Relaxed structures: Fm-3m ZrO2(111) on Cmcm InI(001)

8 cells of ZrO2(111) on 3 of InI(001), with [3-2-1] along [310]; the film is strained by +1.5% and +1.3% in the plane and −1.2% along its normal. The learned potential PET-MAD placed the film on the substrate, for up to three pairs of terminations. DFT then relaxed up to 6 Å on each side of the interface, with the rest of the substrate held and the rest of the film rigid, and the same atoms of each slab alone.

The interface (30 I, 30 In, 112 O and 56 Zr atoms), relaxed in r2SCAN+rVV10:
228
Lattice="7.2779 6.3142 0 -7.2779 6.3142 0 0 0 56" pbc="T T F"
I -4.857 7.943 6.646
I -0.005 7.943 6.646
I 4.847 7.943 6.646
In -2.435 4.804 6.751
In 2.417 4.804 6.751
In -0.009 11.119 6.751
In 0.014 1.176 8.898
In -2.412 7.491 8.898
In 2.44 7.491 8.898
I -4.856 4.383 8.993
I -0.004 4.383 8.993
I 4.848 4.383 8.993
In -2.426 5.055 11.387
In 2.426 5.055 11.387
I -4.852 8.162 11.387
I 0 8.162 11.387
I 4.852 8.162 11.387
In 0 11.369 11.387
In 0 1.259 13.743
I -4.852 4.467 13.743
I 0 4.467 13.743
I 4.852 4.467 13.743
In -2.426 7.573 13.743
In 2.426 7.573 13.743
In -2.426 5.055 16.099
In 2.426 5.055 16.099
I -4.852 8.162 16.099
I 0 8.162 16.099
I 4.852 8.162 16.099
In 0 11.369 16.099
In 0 1.259 18.454
I -4.852 4.467 18.454
I 0 4.467 18.454
I 4.852 4.467 18.454
In -2.426 7.573 18.454
In 2.426 7.573 18.454
In -2.426 5.055 20.809
In 2.426 5.055 20.809
I -4.852 8.162 20.809
I 0 8.162 20.809
I 4.852 8.162 20.809
In 0 11.369 20.809
In 0 1.259 23.165
I -4.852 4.467 23.165
I 0 4.467 23.165
I 4.852 4.467 23.165
In -2.426 7.573 23.165
In 2.426 7.573 23.165
In -2.424 4.909 25.377
I 4.851 8.176 25.424
In 2.536 5.014 25.474
I -4.872 8.184 25.476
I 0.021 8.183 25.476
In -0.106 11.327 25.471
In -2.427 7.211 27.653
I 4.853 4.416 27.894
In 0.076 0.734 28.017
In 2.342 7.047 28.022
I -4.729 4.706 28.136
I -0.124 4.702 28.134
O -6.511 6.638 30.195
O 1.646 6.638 30.197
O -2.427 6.413 30.482
O 4.849 6.441 30.482
O 3.018 2.934 30.656
O -0.597 9.25 30.658
O -0.677 2.941 30.759
O 3.099 9.255 30.761
Zr -2.43 8.387 31.182
Zr 1.177 2.037 31.267
Zr -4.157 5.146 31.252
Zr -0.695 5.149 31.251
Zr 3.055 5.267 31.325
Zr 4.85 8.27 31.339
Zr 1.242 8.354 31.268
Zr -0.633 11.581 31.322
O 1.188 4.422 31.823
O 1.234 10.737 31.823
O 4.849 4.302 31.913
O -2.427 4.329 31.97
O -4.47 7.044 32.044
O -0.386 7.044 32.047
O -0.62 0.815 32.204
O 3.042 7.128 32.204
O -2.429 8.36 33.236
O -2.428 2.148 33.423
O 1.208 2.203 33.354
O 1.216 8.518 33.354
O -4.236 5.029 33.536
O -0.618 5.03 33.537
O 3.02 4.998 33.495
O -0.598 11.313 33.494
Zr 1.205 4.146 34.136
Zr -4.261 7.281 34.143
Zr -0.597 7.28 34.144
Zr -2.428 10.397 34.139
Zr 1.216 10.462 34.135
Zr -0.618 1.015 34.226
Zr -2.428 4.129 34.195
Zr 3.037 7.331 34.226
O -6.071 6.312 34.818
O -2.428 6.31 34.825
O 1.215 6.313 34.818
O 4.85 6.261 34.821
O 3.084 2.951 34.914
O -0.663 9.266 34.913
O -0.603 2.988 34.953
O 3.025 9.303 34.953
O -0.609 0.942 36.355
O -2.428 4.1 36.355
O 1.211 4.1 36.355
O -4.248 7.257 36.355
O -0.608 7.257 36.355
O 3.03 7.257 36.355
O -2.428 10.414 36.355
O 1.211 10.414 36.355
Zr -0.608 3.046 37.07
Zr 3.031 3.046 37.07
Zr -6.066 6.204 37.07
Zr -2.428 6.204 37.07
Zr 1.211 6.204 37.07
Zr 4.85 6.204 37.07
Zr -0.608 9.361 37.07
Zr 3.031 9.361 37.07
O 1.212 1.995 37.785
O -4.247 5.152 37.785
O -0.608 5.152 37.785
O 3.031 5.152 37.785
O -2.427 8.309 37.785
O 1.212 8.309 37.785
O 4.851 8.309 37.785
O -0.608 11.466 37.785
O -0.609 3.047 39.251
O 3.03 3.047 39.251
O -6.067 6.204 39.251
O -2.428 6.204 39.251
O 1.211 6.204 39.251
O 4.85 6.204 39.251
O -0.609 9.361 39.251
O 3.03 9.361 39.251
Zr 1.211 1.994 39.967
Zr -4.247 5.151 39.967
Zr -0.608 5.151 39.967
Zr 3.031 5.151 39.967
Zr -2.427 8.308 39.967
Zr 1.211 8.308 39.967
Zr 4.85 8.308 39.967
Zr -0.608 11.465 39.967
O -0.608 0.942 40.682
O -2.427 4.1 40.682
O 1.212 4.1 40.682
O -4.247 7.257 40.682
O -0.608 7.257 40.682
O 3.031 7.257 40.682
O -2.427 10.414 40.682
O 1.212 10.414 40.682
O 1.211 1.995 42.148
O -4.247 5.152 42.148
O -0.609 5.152 42.148
O 3.03 5.152 42.148
O -2.428 8.309 42.148
O 1.211 8.309 42.148
O 4.85 8.309 42.148
O -0.608 11.466 42.148
Zr -0.608 0.942 42.864
Zr -2.428 4.099 42.864
Zr 1.211 4.099 42.864
Zr -4.247 7.256 42.864
Zr -0.608 7.256 42.864
Zr 3.031 7.256 42.864
Zr -2.428 10.413 42.864
Zr 1.211 10.413 42.864
O -0.608 3.047 43.579
O 3.031 3.047 43.579
O -6.066 6.204 43.579
O -2.427 6.204 43.579
O 1.212 6.204 43.579
O 4.851 6.204 43.579
O -0.608 9.361 43.579
O 3.031 9.361 43.579
O -0.607 0.945 45.049
O -2.427 4.102 45.049
O 1.212 4.102 45.049
O -4.246 7.26 45.049
O -0.607 7.26 45.049
O 3.032 7.26 45.049
O -2.427 10.417 45.049
O 1.212 10.417 45.049
Zr -0.613 3.049 45.758
Zr 3.026 3.049 45.758
Zr -6.071 6.206 45.758
Zr -2.433 6.206 45.758
Zr 1.206 6.206 45.758
Zr 4.845 6.206 45.758
Zr -0.613 9.363 45.758
Zr 3.026 9.363 45.758
O 1.214 1.998 46.484
O -4.245 5.155 46.484
O -0.606 5.155 46.484
O 3.033 5.155 46.484
O -2.425 8.312 46.484
O 1.214 8.312 46.484
O 4.853 8.312 46.484
O -0.606 11.47 46.484
O -0.607 3.053 47.886
O 3.032 3.053 47.886
O -6.065 6.21 47.886
O -2.426 6.21 47.886
O 1.213 6.21 47.886
O 4.852 6.21 47.886
O -0.607 9.367 47.886
O 3.033 9.367 47.886
Zr 1.21 2.005 48.605
Zr -4.249 5.162 48.605
Zr -0.61 5.162 48.605
Zr 3.029 5.162 48.605
Zr -2.429 8.319 48.605
Zr 1.21 8.319 48.605
Zr 4.848 8.319 48.605
Zr -0.61 11.476 48.605
O -0.603 0.948 49.37
O -2.422 4.105 49.37
O 1.217 4.105 49.37
O -4.242 7.262 49.37
O -0.603 7.262 49.37
O 3.036 7.262 49.37
O -2.422 10.419 49.37
O 1.217 10.419 49.37

The strained slab of Fm-3m ZrO2(111) alone (112 O and 56 Zr atoms), relaxed in r2SCAN+rVV10:
168
Lattice="7.2779 6.3142 0 -7.2779 6.3142 0 0 0 32" pbc="T T F"
O -6.017 6.372 6.557
O -2.387 6.369 6.559
O 1.261 6.372 6.558
O 4.893 6.368 6.559
O -0.609 2.968 6.729
O 3.031 2.968 6.728
O -0.609 9.282 6.729
O 3.031 9.283 6.728
Zr 1.231 1.967 7.352
Zr -2.41 8.281 7.354
Zr 1.229 8.282 7.352
Zr 4.868 8.281 7.353
Zr -4.283 5.21 7.465
Zr -0.646 5.205 7.468
Zr 2.994 5.21 7.466
Zr -0.646 11.522 7.468
O -2.437 4.284 8.069
O 1.2 4.287 8.069
O 4.84 4.283 8.069
O 1.201 10.601 8.068
O -0.589 0.844 8.206
O -4.228 7.161 8.209
O -0.587 7.157 8.206
O 3.052 7.16 8.208
O -2.416 2.108 9.466
O 1.22 2.109 9.465
O -2.416 8.422 9.466
O 1.221 8.423 9.465
O -4.255 5.074 9.611
O -0.617 5.074 9.613
O 3.022 5.075 9.612
O -0.617 11.389 9.613
Zr -2.434 4.106 10.249
Zr 1.204 4.106 10.249
Zr -2.434 10.421 10.249
Zr 1.206 10.42 10.248
Zr -0.606 0.989 10.29
Zr -4.246 7.303 10.291
Zr -0.606 7.303 10.29
Zr 3.032 7.302 10.291
O -6.068 6.286 10.943
O -2.43 6.286 10.944
O 1.21 6.286 10.943
O 4.848 6.285 10.944
O -0.605 3.004 11.019
O 3.034 3.004 11.018
O -0.605 9.319 11.019
O 3.033 9.318 11.018
O -0.609 0.957 12.457
O -2.428 4.114 12.457
O 1.211 4.114 12.457
O -4.248 7.271 12.457
O -0.609 7.271 12.457
O 3.03 7.271 12.457
O -2.428 10.428 12.457
O 1.211 10.428 12.457
Zr -0.608 3.061 13.172
Zr 3.031 3.061 13.172
Zr -6.067 6.218 13.172
Zr -2.428 6.218 13.172
Zr 1.211 6.218 13.172
Zr 4.85 6.218 13.172
Zr -0.608 9.375 13.172
Zr 3.031 9.375 13.172
O 1.211 2.009 13.887
O -4.247 5.166 13.887
O -0.608 5.166 13.887
O 3.031 5.166 13.887
O -2.428 8.323 13.887
O 1.211 8.323 13.887
O 4.85 8.323 13.887
O -0.608 11.48 13.887
O -0.609 3.061 15.354
O 3.03 3.061 15.354
O -6.067 6.218 15.354
O -2.428 6.218 15.354
O 1.211 6.218 15.354
O 4.85 6.218 15.354
O -0.609 9.376 15.354
O 3.03 9.376 15.354
Zr 1.211 2.008 16.069
Zr -4.247 5.165 16.069
Zr -0.608 5.165 16.069
Zr 3.031 5.165 16.069
Zr -2.428 8.322 16.069
Zr 1.211 8.322 16.069
Zr 4.85 8.322 16.069
Zr -0.608 11.48 16.069
O -0.608 0.957 16.784
O -2.428 4.114 16.784
O 1.211 4.114 16.784
O -4.247 7.271 16.784
O -0.608 7.271 16.784
O 3.031 7.271 16.784
O -2.428 10.428 16.784
O 1.211 10.428 16.784
O 1.211 2.009 18.251
O -4.248 5.166 18.251
O -0.609 5.166 18.251
O 3.03 5.166 18.251
O -2.428 8.323 18.251
O 1.211 8.323 18.251
O 4.85 8.323 18.251
O -0.609 11.48 18.251
Zr -0.608 0.956 18.966
Zr -2.428 4.113 18.966
Zr 1.211 4.113 18.966
Zr -4.247 7.27 18.966
Zr -0.608 7.27 18.966
Zr 3.031 7.27 18.966
Zr -2.428 10.427 18.966
Zr 1.211 10.427 18.966
O -0.608 3.061 19.681
O 3.031 3.061 19.681
O -6.066 6.218 19.681
O -2.428 6.218 19.681
O 1.211 6.218 19.681
O 4.85 6.218 19.681
O -0.608 9.376 19.681
O 3.031 9.376 19.681
O -0.608 0.959 21.152
O -2.427 4.117 21.152
O 1.212 4.117 21.152
O -4.246 7.274 21.152
O -0.607 7.274 21.152
O 3.031 7.274 21.152
O -2.427 10.431 21.152
O 1.212 10.431 21.152
Zr -0.613 3.063 21.861
Zr 3.026 3.063 21.861
Zr -6.072 6.22 21.861
Zr -2.433 6.22 21.861
Zr 1.206 6.22 21.861
Zr 4.845 6.22 21.861
Zr -0.613 9.377 21.861
Zr 3.026 9.377 21.861
O 1.213 2.013 22.587
O -4.245 5.17 22.587
O -0.606 5.17 22.587
O 3.033 5.17 22.587
O -2.426 8.327 22.587
O 1.213 8.327 22.587
O 4.852 8.327 22.587
O -0.606 11.484 22.587
O -0.607 3.067 23.989
O 3.032 3.067 23.989
O -6.065 6.224 23.989
O -2.426 6.224 23.989
O 1.213 6.224 23.989
O 4.852 6.224 23.989
O -0.607 9.382 23.989
O 3.032 9.382 23.989
Zr 1.209 2.019 24.708
Zr -4.249 5.176 24.708
Zr -0.61 5.176 24.708
Zr 3.029 5.176 24.708
Zr -2.43 8.333 24.708
Zr 1.209 8.333 24.708
Zr 4.848 8.333 24.708
Zr -0.61 11.49 24.708
O -0.603 0.962 25.473
O -2.422 4.119 25.473
O 1.216 4.119 25.473
O -4.242 7.276 25.473
O -0.603 7.276 25.473
O 3.036 7.276 25.473
O -2.422 10.433 25.473
O 1.216 10.433 25.473
